Relaxed structures from a DFT study of In at the Σ9 (221)[1-10] symmetric tilt grain boundary in bcc Mo

They can include metastable forms and reference structures, such as a clean host or a free molecule. Learned potentials proposed many of the starting structures, and made any amorphous part.

A periodic cell (InMo143), relaxed in r2SCAN with the first 21 atoms held:
144
Lattice="6.6838 6.6838 0 -6.6838 6.6838 0 0 0 25.7116" pbc="T T T"
Mo -2.228 5.874 0.525
Mo 2.228 5.874 0.525
Mo 0 12.558 0.525
Mo 0 4.36 0.55
Mo -2.228 11.044 0.55
Mo 2.228 11.044 0.55
Mo -2.228 2.847 0.97
Mo 2.228 2.847 0.97
Mo 0 9.531 0.97
Mo 0 1.44 1.784
Mo -2.228 8.124 1.784
Mo 2.228 8.124 1.784
Mo -2.228 5.255 23.908
Mo 2.228 5.255 23.908
Mo 0 11.939 23.908
Mo -4.456 6.87 24.622
Mo 0 6.87 24.622
Mo 4.456 6.87 24.622
Mo 0 1.664 24.924
Mo -2.228 8.348 24.924
Mo 2.228 8.348 24.924
Mo -4.456 6.613 2.275
Mo 0.001 6.613 2.278
Mo 4.456 6.614 2.276
Mo -2.229 5.049 2.836
Mo 2.228 5.049 2.837
Mo -0.001 11.733 2.837
Mo 0.001 3.602 3.247
Mo -2.228 10.285 3.247
Mo 2.228 10.286 3.248
Mo -4.456 8.805 3.802
Mo 0 8.805 3.803
Mo 4.456 8.805 3.802
Mo -0.001 0.652 4.364
Mo -2.229 7.335 4.364
Mo 2.228 7.336 4.365
Mo -4.456 5.834 4.873
Mo 0 5.834 4.871
Mo 4.456 5.834 4.872
Mo -2.229 4.342 5.386
Mo 2.228 4.343 5.387
Mo -0.001 11.028 5.387
Mo 0 2.859 5.914
Mo -2.228 9.544 5.913
Mo 2.228 9.544 5.914
Mo -4.456 8.062 6.437
Mo -0.001 8.062 6.435
Mo 4.455 8.061 6.437
Mo -2.227 6.571 6.97
Mo 2.227 6.571 6.97
Mo 0 13.255 6.97
Mo -4.456 5.089 7.493
Mo 0.001 5.087 7.493
Mo 4.457 5.089 7.493
Mo -2.23 3.595 8.007
Mo 2.229 3.595 8.007
Mo 0 10.282 8.007
Mo 0 2.12 8.526
Mo -2.227 8.807 8.529
Mo 2.226 8.807 8.529
Mo -4.455 7.307 9.07
Mo 0 7.311 9.071
Mo 4.455 7.306 9.07
Mo -2.23 5.827 9.582
Mo 2.229 5.827 9.582
Mo 0 12.515 9.585
Mo -0.001 4.348 10.128
Mo -2.231 11.039 10.15
Mo 2.231 11.039 10.151
Mo -2.223 2.868 10.633
Mo 2.222 2.869 10.635
Mo -0.001 9.561 10.639
Mo 0 1.437 11.039
Mo -2.237 8.129 11.043
Mo 2.238 8.128 11.044
Mo 0 6.541 11.719
Mo -4.445 6.5 11.752
Mo 4.446 6.501 11.75
Mo -2.201 5.043 12.057
Mo 2.2 5.045 12.057
Mo 0 11.726 12.069
Mo 0 9.053 13.339
Mo 0 0.803 13.373
Mo -2.222 2.31 13.391
Mo 2.219 2.308 13.39
Mo -2.25 7.518 13.374
Mo 2.25 7.515 13.374
Mo -2.228 10.539 13.791
Mo 2.222 10.537 13.796
Mo -0.002 3.819 13.866
Mo -2.326 5.19 14.633
Mo 2.325 5.186 14.635
Mo -0.003 11.921 14.653
In -0.001 6.722 14.956
Mo -4.471 6.742 15.157
Mo 4.47 6.741 15.158
Mo -0.001 1.618 15.691
Mo -2.269 8.321 15.717
Mo 2.268 8.321 15.716
Mo -2.241 3.061 16.126
Mo 2.24 3.06 16.126
Mo -0.001 9.737 16.095
Mo -4.474 4.546 16.678
Mo -0.002 4.511 16.674
Mo 4.472 4.545 16.68
Mo -2.207 6.025 17.218
Mo 2.204 6.025 17.219
Mo -0.002 12.699 17.234
Mo -4.466 7.522 17.743
Mo 4.465 7.522 17.744
Mo -0.001 7.538 17.759
Mo -0.001 2.331 18.25
Mo -2.231 9.02 18.261
Mo 2.227 9.02 18.261
Mo -2.234 3.815 18.782
Mo 2.231 3.814 18.782
Mo -0.001 10.502 18.788
Mo -4.451 5.303 19.297
Mo -0.002 5.297 19.308
Mo 4.447 5.303 19.298
Mo -0.001 0.103 19.847
Mo -2.232 6.791 19.836
Mo 2.23 6.79 19.837
Mo -4.46 8.277 20.358
Mo 0 8.274 20.358
Mo 4.46 8.277 20.358
Mo -0.002 3.088 20.875
Mo -2.228 9.769 20.876
Mo 2.225 9.769 20.877
Mo -2.23 4.563 21.392
Mo 2.227 4.564 21.392
Mo -0.002 11.244 21.39
Mo -4.455 6.062 21.944
Mo 0 6.065 21.935
Mo 4.453 6.061 21.944
Mo -2.228 7.543 22.445
Mo 2.226 7.543 22.445
Mo -0.001 0.858 22.451
Mo -2.229 2.339 23.017
Mo 2.228 2.339 23.016
Mo -0.001 9.025 23.027
Mo -0.001 3.826 23.497
Mo -2.229 10.509 23.497
Mo 2.226 10.51 23.496

A periodic cell (InMo143), relaxed in r2SCAN with the first 21 atoms held:
144
Lattice="6.6838 6.6838 0 -6.6838 6.6838 0 0 0 25.7116" pbc="T T T"
Mo -2.228 5.874 0.525
Mo 2.228 5.874 0.525
Mo 0 12.558 0.525
Mo 0 4.36 0.55
Mo -2.228 11.044 0.55
Mo 2.228 11.044 0.55
Mo -2.228 2.847 0.97
Mo 2.228 2.847 0.97
Mo 0 9.531 0.97
Mo 0 1.44 1.784
Mo -2.228 8.124 1.784
Mo 2.228 8.124 1.784
Mo -2.228 5.255 23.908
Mo 2.228 5.255 23.908
Mo 0 11.939 23.908
Mo -4.456 6.87 24.622
Mo 0 6.87 24.622
Mo 4.456 6.87 24.622
Mo 0 1.664 24.924
Mo -2.228 8.348 24.924
Mo 2.228 8.348 24.924
Mo -4.455 6.609 2.273
Mo 0 6.608 2.273
Mo 4.457 6.608 2.274
Mo -2.228 5.044 2.833
Mo 2.228 5.043 2.833
Mo 0.001 11.727 2.833
Mo 0 3.597 3.246
Mo -2.226 10.28 3.245
Mo 2.228 10.281 3.245
Mo -4.455 8.799 3.8
Mo -0.001 8.798 3.796
Mo 4.459 8.797 3.796
Mo 0.002 0.644 4.361
Mo -2.229 7.328 4.36
Mo 2.228 7.327 4.359
Mo -4.455 5.827 4.866
Mo 0 5.823 4.866
Mo 4.457 5.823 4.867
Mo -2.228 4.334 5.38
Mo 2.228 4.33 5.381
Mo 0 11.018 5.38
Mo -0.001 2.847 5.91
Mo -2.226 9.531 5.91
Mo 2.229 9.534 5.9
Mo -0.004 8.047 6.428
Mo 4.461 8.046 6.428
Mo -4.456 8.052 6.432
Mo 2.229 6.55 6.958
Mo -2.229 6.554 6.962
Mo 0.003 13.238 6.962
Mo -4.454 5.078 7.492
Mo 0 5.071 7.485
Mo 4.459 5.071 7.486
Mo -2.228 3.58 8.005
Mo 2.229 3.578 8.005
Mo 0.003 10.264 8.006
Mo 0.002 2.102 8.526
Mo -2.227 8.786 8.526
Mo 2.229 8.801 8.477
Mo -4.455 7.281 9.065
Mo -0.013 7.278 9.053
Mo 4.473 7.278 9.053
Mo -2.227 5.81 9.586
Mo 2.229 5.811 9.564
Mo 0.001 12.494 9.585
Mo -0.007 4.329 10.135
Mo -2.219 11.013 10.135
Mo 2.229 11.023 10.164
Mo -2.23 2.843 10.628
Mo 2.23 2.839 10.621
Mo 0.002 9.527 10.63
Mo 2.231 8.1 10.861
Mo 0.007 1.42 11.042
Mo -2.23 8.101 11.042
Mo -4.455 6.489 11.764
Mo -0.002 6.471 11.752
Mo 4.461 6.472 11.752
Mo -2.205 5.03 12.075
Mo 2.229 4.974 12.063
Mo -0.019 11.715 12.075
In 2.228 7.489 13.334
Mo -0.004 0.817 13.382
Mo 2.229 2.319 13.402
Mo -2.147 2.389 13.428
Mo -2.223 7.503 13.383
Mo -0.079 9.072 13.429
Mo -0.023 3.848 13.841
Mo -2.207 10.532 13.839
Mo 2.228 10.538 13.87
Mo 2.227 5.178 14.681
Mo -2.243 5.268 14.665
Mo 0.013 11.951 14.665
Mo 0.024 6.763 15.14
Mo 4.432 6.762 15.14
Mo -4.456 6.767 15.151
Mo 0.004 1.636 15.709
Mo -2.235 8.321 15.71
Mo 2.227 8.343 15.78
Mo -2.227 3.09 16.122
Mo 2.227 3.075 16.136
Mo -0.002 9.774 16.122
Mo -4.457 4.573 16.681
Mo -0.014 4.568 16.681
Mo 4.468 4.568 16.681
Mo -2.221 6.043 17.235
Mo -0.01 12.727 17.235
Mo 2.226 6.04 17.252
Mo -0.005 7.535 17.746
Mo 4.458 7.536 17.746
Mo -4.457 7.53 17.752
Mo 0 2.349 18.258
Mo -2.231 9.034 18.258
Mo 2.227 9.036 18.279
Mo -2.231 3.83 18.792
Mo 2.227 3.83 18.785
Mo 0.001 10.515 18.793
Mo -4.457 5.317 19.305
Mo -0.004 5.314 19.312
Mo 4.456 5.314 19.312
Mo -0.004 0.123 19.847
Mo -2.226 6.807 19.847
Mo 2.227 6.802 19.843
Mo -4.456 8.289 20.368
Mo -0.001 8.288 20.365
Mo 4.457 8.288 20.365
Mo -0.001 3.098 20.883
Mo -2.229 9.782 20.883
Mo 2.227 9.782 20.89
Mo -2.23 4.574 21.397
Mo 2.227 4.573 21.397
Mo 0.001 11.257 21.396
Mo -4.457 6.075 21.943
Mo 0 6.072 21.946
Mo 4.454 6.072 21.946
Mo -0.001 0.866 22.454
Mo -2.229 7.549 22.454
Mo 2.227 7.55 22.453
Mo -2.227 2.345 23.024
Mo 2.227 2.347 23.022
Mo -0.002 9.029 23.025
Mo -0.002 3.83 23.501
Mo -2.229 10.514 23.5
Mo 2.227 10.513 23.5

A slab (InMo143), relaxed in r2SCAN with the first 21 atoms held:
144
Lattice="6.6838 6.6838 0 -6.6838 6.6838 0 0 0 37.46" pbc="T T F"
Mo -2.228 5.254 17.166
Mo 2.228 5.254 17.166
Mo 0 11.938 17.166
Mo -4.456 6.879 17.912
Mo 0 6.879 17.912
Mo 4.456 6.879 17.912
Mo 0 1.674 18.195
Mo -2.228 8.359 18.195
Mo 2.228 8.358 18.195
Mo 0 4.345 19.529
Mo -2.228 5.859 19.489
Mo 2.228 5.86 19.489
Mo -2.228 11.029 19.529
Mo 2.228 11.029 19.529
Mo 0 12.543 19.489
Mo -2.228 2.831 19.951
Mo 2.228 2.831 19.951
Mo 0 9.515 19.951
Mo 0 1.417 20.765
Mo -2.228 8.102 20.765
Mo 2.228 8.101 20.765
Mo 0 0.93 6.494
Mo -2.228 7.614 6.494
Mo 2.228 7.614 6.494
Mo -2.228 2.351 6.952
Mo 2.228 2.351 6.952
Mo 0 9.035 6.952
Mo 0 3.866 7.424
Mo -2.228 10.55 7.424
Mo 2.228 10.55 7.424
Mo -2.228 5.332 7.859
Mo 2.228 5.332 7.859
Mo 0 12.016 7.859
Mo -4.456 6.793 8.299
Mo 0 6.793 8.299
Mo 4.456 6.793 8.299
Mo 0 1.589 8.868
Mo -2.228 8.273 8.868
Mo 2.228 8.273 8.868
Mo -2.228 3.067 9.406
Mo 2.228 3.067 9.406
Mo 0 9.751 9.406
Mo -4.456 4.558 9.911
Mo 0 4.558 9.911
Mo 4.456 4.558 9.911
Mo 0 12.735 10.45
Mo -2.228 6.051 10.45
Mo 2.228 6.051 10.45
Mo -4.456 7.54 10.977
Mo 0 7.54 10.977
Mo 4.456 7.54 10.977
Mo 0 2.345 11.538
Mo -2.228 9.029 11.538
Mo 2.228 9.029 11.538
Mo -2.228 3.834 12.051
Mo 2.228 3.834 12.051
Mo 0 10.518 12.051
Mo -4.456 5.327 12.559
Mo 0 5.327 12.56
Mo 4.456 5.327 12.559
Mo 0 0.124 13.098
Mo -2.228 6.808 13.098
Mo 2.228 6.808 13.098
Mo -4.456 8.285 13.627
Mo 0 8.285 13.627
Mo 4.456 8.285 13.627
Mo 0 3.095 14.129
Mo -2.228 9.779 14.129
Mo 2.228 9.779 14.129
Mo -2.228 4.569 14.644
Mo 2.228 4.569 14.645
Mo 0 11.253 14.645
Mo -4.456 6.06 15.197
Mo 0 6.06 15.197
Mo 4.456 6.06 15.197
Mo 0 0.859 15.713
Mo -2.228 7.543 15.712
Mo 2.228 7.542 15.712
Mo -2.228 2.339 16.264
Mo 2.228 2.34 16.264
Mo 0 9.023 16.264
Mo 0 3.828 16.749
Mo -2.228 10.512 16.748
Mo 2.228 10.511 16.748
Mo -4.453 6.59 21.261
Mo 0 6.59 21.264
Mo 4.453 6.59 21.261
Mo -2.231 5.024 21.814
Mo 2.231 5.024 21.814
Mo 0 11.709 21.815
Mo 0 3.577 22.23
Mo -2.224 10.259 22.228
Mo 2.225 10.258 22.228
Mo -4.456 8.777 22.794
Mo 0 8.775 22.793
Mo 4.457 8.777 22.794
Mo 0 0.631 23.334
Mo -2.227 7.311 23.346
Mo 2.228 7.311 23.346
Mo 0 5.805 23.842
Mo -4.461 5.811 23.854
Mo 4.461 5.811 23.854
Mo -2.232 4.322 24.358
Mo 2.232 4.322 24.358
Mo 0 11.008 24.37
Mo 0 2.833 24.905
Mo -2.227 9.53 24.893
Mo 2.228 9.53 24.893
Mo -4.46 8.034 25.41
Mo 0 8.044 25.416
Mo 4.461 8.034 25.41
Mo -2.226 6.546 25.928
Mo 2.226 6.546 25.928
Mo 0 13.226 25.967
Mo 0 5.045 26.474
Mo -4.454 5.052 26.494
Mo 4.455 5.052 26.494
Mo -2.238 3.564 27.02
Mo 2.239 3.564 27.02
Mo 0 10.246 27.013
Mo -2.239 8.763 27.536
Mo 2.239 8.763 27.536
Mo 0 2.079 27.554
Mo 0 7.255 28.043
Mo -4.439 7.275 28.056
Mo 4.439 7.275 28.056
Mo -2.222 5.787 28.575
Mo 2.223 5.787 28.575
Mo 0 12.506 28.558
Mo 0 4.284 29.146
Mo -2.186 11.012 29.191
Mo 2.187 11.012 29.191
Mo -2.232 2.856 29.598
Mo 2.233 2.856 29.598
Mo 0 9.479 29.567
Mo -2.232 8.09 30.046
Mo 2.233 8.09 30.046
Mo 0 1.331 30.063
Mo 0 6.525 30.489
Mo -4.328 6.612 30.501
Mo 4.329 6.612 30.501
Mo -2.211 5.12 30.958
Mo 2.212 5.12 30.958
In 0 11.786 31.347

A slab (InMo143), relaxed in r2SCAN with the first 21 atoms held:
144
Lattice="6.6838 6.6838 0 -6.6838 6.6838 0 0 0 37.46" pbc="T T F"
Mo -2.228 5.254 17.166
Mo 2.228 5.254 17.166
Mo 0 11.938 17.166
Mo -4.456 6.879 17.912
Mo 0 6.879 17.912
Mo 4.456 6.879 17.912
Mo 0 1.674 18.195
Mo -2.228 8.359 18.195
Mo 2.228 8.358 18.195
Mo 0 4.345 19.529
Mo -2.228 5.859 19.489
Mo 2.228 5.86 19.489
Mo -2.228 11.029 19.529
Mo 2.228 11.029 19.529
Mo 0 12.543 19.489
Mo -2.228 2.831 19.951
Mo 2.228 2.831 19.951
Mo 0 9.515 19.951
Mo 0 1.417 20.765
Mo -2.228 8.102 20.765
Mo 2.228 8.101 20.765
Mo 0 0.93 6.495
Mo -2.228 7.614 6.495
Mo 2.228 7.614 6.495
Mo -2.228 2.351 6.953
Mo 2.228 2.351 6.953
Mo 0 9.035 6.953
Mo 0 3.866 7.425
Mo -2.228 10.55 7.425
Mo 2.228 10.549 7.425
Mo -2.228 5.331 7.859
Mo 2.228 5.332 7.86
Mo 0 12.015 7.859
Mo -4.456 6.793 8.3
Mo 0 6.793 8.3
Mo 4.456 6.793 8.3
Mo 0 1.589 8.869
Mo -2.228 8.273 8.869
Mo 2.228 8.273 8.869
Mo -2.228 3.067 9.407
Mo 2.228 3.067 9.407
Mo 0 9.751 9.407
Mo -4.456 4.557 9.912
Mo 0 4.558 9.912
Mo 4.456 4.558 9.912
Mo -2.228 6.05 10.451
Mo 2.228 6.05 10.451
Mo 0 12.734 10.451
Mo -4.456 7.54 10.979
Mo 0 7.54 10.978
Mo 4.456 7.54 10.978
Mo 0 2.345 11.539
Mo -2.228 9.029 11.539
Mo 2.228 9.029 11.539
Mo -2.228 3.834 12.052
Mo 2.228 3.834 12.051
Mo 0 10.518 12.052
Mo -4.456 5.327 12.56
Mo 0 5.326 12.561
Mo 4.456 5.326 12.561
Mo 0 0.124 13.1
Mo -2.228 6.808 13.1
Mo 2.228 6.807 13.099
Mo -4.456 8.285 13.628
Mo 0 8.284 13.628
Mo 4.456 8.284 13.628
Mo 0 3.094 14.13
Mo -2.228 9.778 14.13
Mo 2.228 9.778 14.13
Mo -2.228 4.568 14.646
Mo 2.228 4.568 14.646
Mo 0 11.252 14.646
Mo -4.456 6.06 15.197
Mo 0 6.059 15.197
Mo 4.456 6.059 15.197
Mo 0 0.858 15.712
Mo -2.228 7.542 15.712
Mo 2.228 7.542 15.713
Mo -2.228 2.339 16.265
Mo 2.228 2.338 16.267
Mo 0 9.022 16.265
Mo 0.001 3.828 16.75
Mo -2.228 10.512 16.75
Mo 2.228 10.511 16.751
Mo -4.455 6.588 21.273
Mo -0.001 6.591 21.271
Mo 4.458 6.591 21.271
Mo -2.231 5.023 21.811
Mo 2.229 5.026 21.809
Mo 0.004 11.707 21.811
Mo 0 3.574 22.233
Mo -2.226 10.258 22.233
Mo 2.229 10.257 22.233
Mo -4.455 8.78 22.783
Mo 0.001 8.777 22.795
Mo 4.457 8.777 22.795
Mo 2.229 7.312 23.349
Mo 0.004 0.629 23.357
Mo -2.23 7.313 23.357
Mo -0.001 5.806 23.841
Mo 4.46 5.806 23.842
Mo -4.455 5.811 23.855
Mo -2.228 4.322 24.364
Mo 2.229 4.32 24.364
Mo 0.003 11.006 24.364
Mo 0.003 2.841 24.899
Mo -2.229 9.525 24.899
Mo 2.229 9.533 24.905
Mo -4.454 8.033 25.433
Mo 0.009 8.041 25.415
Mo 4.45 8.041 25.415
Mo -2.22 6.544 25.932
Mo 2.229 6.538 25.921
Mo -0.005 13.227 25.932
Mo -4.454 5.062 26.486
Mo -0.007 5.056 26.488
Mo 4.466 5.056 26.488
Mo -2.228 3.57 27.016
Mo 2.23 3.563 27.014
Mo 0.004 10.254 27.016
Mo -0.011 2.073 27.541
Mo -2.213 8.757 27.541
Mo 2.23 8.772 27.549
Mo -4.454 7.29 28.019
Mo 0.019 7.263 28.051
Mo 4.441 7.263 28.051
Mo -2.263 5.804 28.624
Mo 2.23 5.777 28.578
Mo 0.039 12.488 28.625
Mo 0.007 4.294 29.151
Mo -2.231 10.977 29.151
Mo 2.231 10.986 29.183
Mo 2.23 2.806 29.596
Mo -2.241 2.852 29.604
Mo 0.017 9.536 29.604
Mo -0.064 1.396 30.008
Mo -2.159 8.08 30.008
Mo 2.23 8.071 30.06
Mo 0.037 6.53 30.514
Mo 4.423 6.529 30.515
Mo -2.054 5.077 30.971
Mo 2.23 5.112 30.957
In -4.454 6.689 31.015
Mo -0.171 11.761 30.972

A slab (InMo143), relaxed in r2SCAN with the first 21 atoms held:
144
Lattice="6.6838 6.6838 0 -6.6838 6.6838 0 0 0 37.46" pbc="T T F"
Mo -2.228 5.254 17.166
Mo 2.228 5.254 17.166
Mo 0 11.938 17.166
Mo -4.456 6.879 17.912
Mo 0 6.879 17.912
Mo 4.456 6.879 17.912
Mo 0 1.674 18.195
Mo -2.228 8.359 18.195
Mo 2.228 8.358 18.195
Mo 0 4.345 19.529
Mo -2.228 5.859 19.489
Mo 2.228 5.86 19.489
Mo -2.228 11.029 19.529
Mo 2.228 11.029 19.529
Mo 0 12.543 19.489
Mo -2.228 2.831 19.951
Mo 2.228 2.831 19.951
Mo 0 9.515 19.951
Mo 0 1.417 20.765
Mo -2.228 8.102 20.765
Mo 2.228 8.101 20.765
Mo 0.033 0.92 6.495
Mo -2.259 7.604 6.495
Mo 2.229 7.744 6.53
In 2.229 10.768 6.763
Mo -2.144 2.344 6.973
Mo 2.229 2.342 6.958
Mo -0.082 9.028 6.973
Mo 0.03 3.877 7.42
Mo -2.257 10.561 7.42
Mo 2.229 5.338 7.845
Mo -2.139 5.362 7.877
Mo -0.088 12.046 7.877
Mo -4.455 6.746 8.334
Mo 0.014 6.811 8.313
Mo 4.443 6.811 8.313
Mo 0.022 1.591 8.883
Mo -2.248 8.275 8.883
Mo 2.229 8.318 8.867
Mo -2.236 3.085 9.399
Mo 2.229 3.071 9.423
Mo 0.01 9.769 9.399
Mo -4.455 4.57 9.925
Mo 0.019 4.565 9.921
Mo 4.438 4.565 9.921
Mo 2.229 6.07 10.446
Mo -2.215 6.051 10.457
Mo -0.011 12.735 10.457
Mo -4.455 7.544 10.982
Mo 0 7.551 10.98
Mo 4.457 7.551 10.98
Mo -0.004 2.352 11.534
Mo -2.223 9.036 11.534
Mo 2.228 9.042 11.542
Mo -2.223 3.839 12.052
Mo 2.228 3.831 12.061
Mo -0.004 10.523 12.052
Mo -4.455 5.325 12.539
Mo 0.01 5.33 12.562
Mo 4.447 5.33 12.562
Mo 0.002 0.127 13.1
Mo -2.229 6.811 13.1
Mo 2.228 6.816 13.094
Mo -4.455 8.284 13.627
Mo -0.001 8.29 13.628
Mo 4.458 8.29 13.628
Mo -0.002 3.097 14.135
Mo -2.225 9.781 14.135
Mo 2.228 9.785 14.126
Mo -2.231 4.575 14.639
Mo 2.228 4.571 14.647
Mo 0.004 11.259 14.639
Mo -4.456 6.068 15.207
Mo 0.002 6.065 15.198
Mo 4.455 6.065 15.198
Mo 0 0.862 15.712
Mo -2.228 7.546 15.712
Mo 2.228 7.547 15.711
Mo -2.229 2.342 16.268
Mo 2.228 2.344 16.27
Mo 0.002 9.025 16.268
Mo -0.002 3.829 16.747
Mo -2.225 10.513 16.747
Mo 2.228 10.514 16.748
Mo -4.456 6.591 21.269
Mo 0 6.59 21.269
Mo 4.456 6.59 21.269
Mo -2.228 5.025 21.813
Mo 2.228 5.024 21.813
Mo 0 11.709 21.813
Mo 0 3.573 22.23
Mo -2.228 10.257 22.23
Mo 2.228 10.257 22.231
Mo -4.456 8.777 22.796
Mo 0 8.777 22.796
Mo 4.456 8.777 22.796
Mo 0 0.628 23.349
Mo -2.228 7.312 23.349
Mo 2.228 7.312 23.349
Mo -4.456 5.809 23.847
Mo 0 5.809 23.847
Mo 4.456 5.809 23.847
Mo -2.228 4.324 24.363
Mo 2.228 4.324 24.363
Mo 0 11.008 24.363
Mo 0 2.847 24.899
Mo -2.228 9.531 24.899
Mo 2.228 9.531 24.899
Mo -4.456 8.04 25.413
Mo 0 8.04 25.414
Mo 4.456 8.04 25.414
Mo -2.228 6.548 25.931
Mo 2.228 6.548 25.931
Mo 0 13.232 25.931
Mo -4.456 5.059 26.486
Mo 0 5.059 26.486
Mo 4.456 5.059 26.486
Mo -2.228 3.568 27.018
Mo 2.228 3.568 27.018
Mo 0 10.252 27.018
Mo 0 2.079 27.55
Mo -2.228 8.763 27.55
Mo 2.228 8.763 27.551
Mo -4.456 7.268 28.061
Mo 0 7.268 28.061
Mo 4.456 7.268 28.061
Mo -2.228 5.792 28.597
Mo 2.228 5.793 28.597
Mo 0 12.476 28.597
Mo 0 4.311 29.167
Mo -2.228 10.995 29.167
Mo 2.228 10.995 29.167
Mo -2.228 2.853 29.606
Mo 2.228 2.853 29.606
Mo 0 9.537 29.606
Mo 0 1.386 30.042
Mo -2.228 8.07 30.042
Mo 2.228 8.07 30.042
Mo -4.456 6.559 30.512
Mo 0 6.559 30.512
Mo 4.456 6.559 30.512
Mo -2.228 5.132 30.969
Mo 2.228 5.132 30.969
Mo 0 11.816 30.969
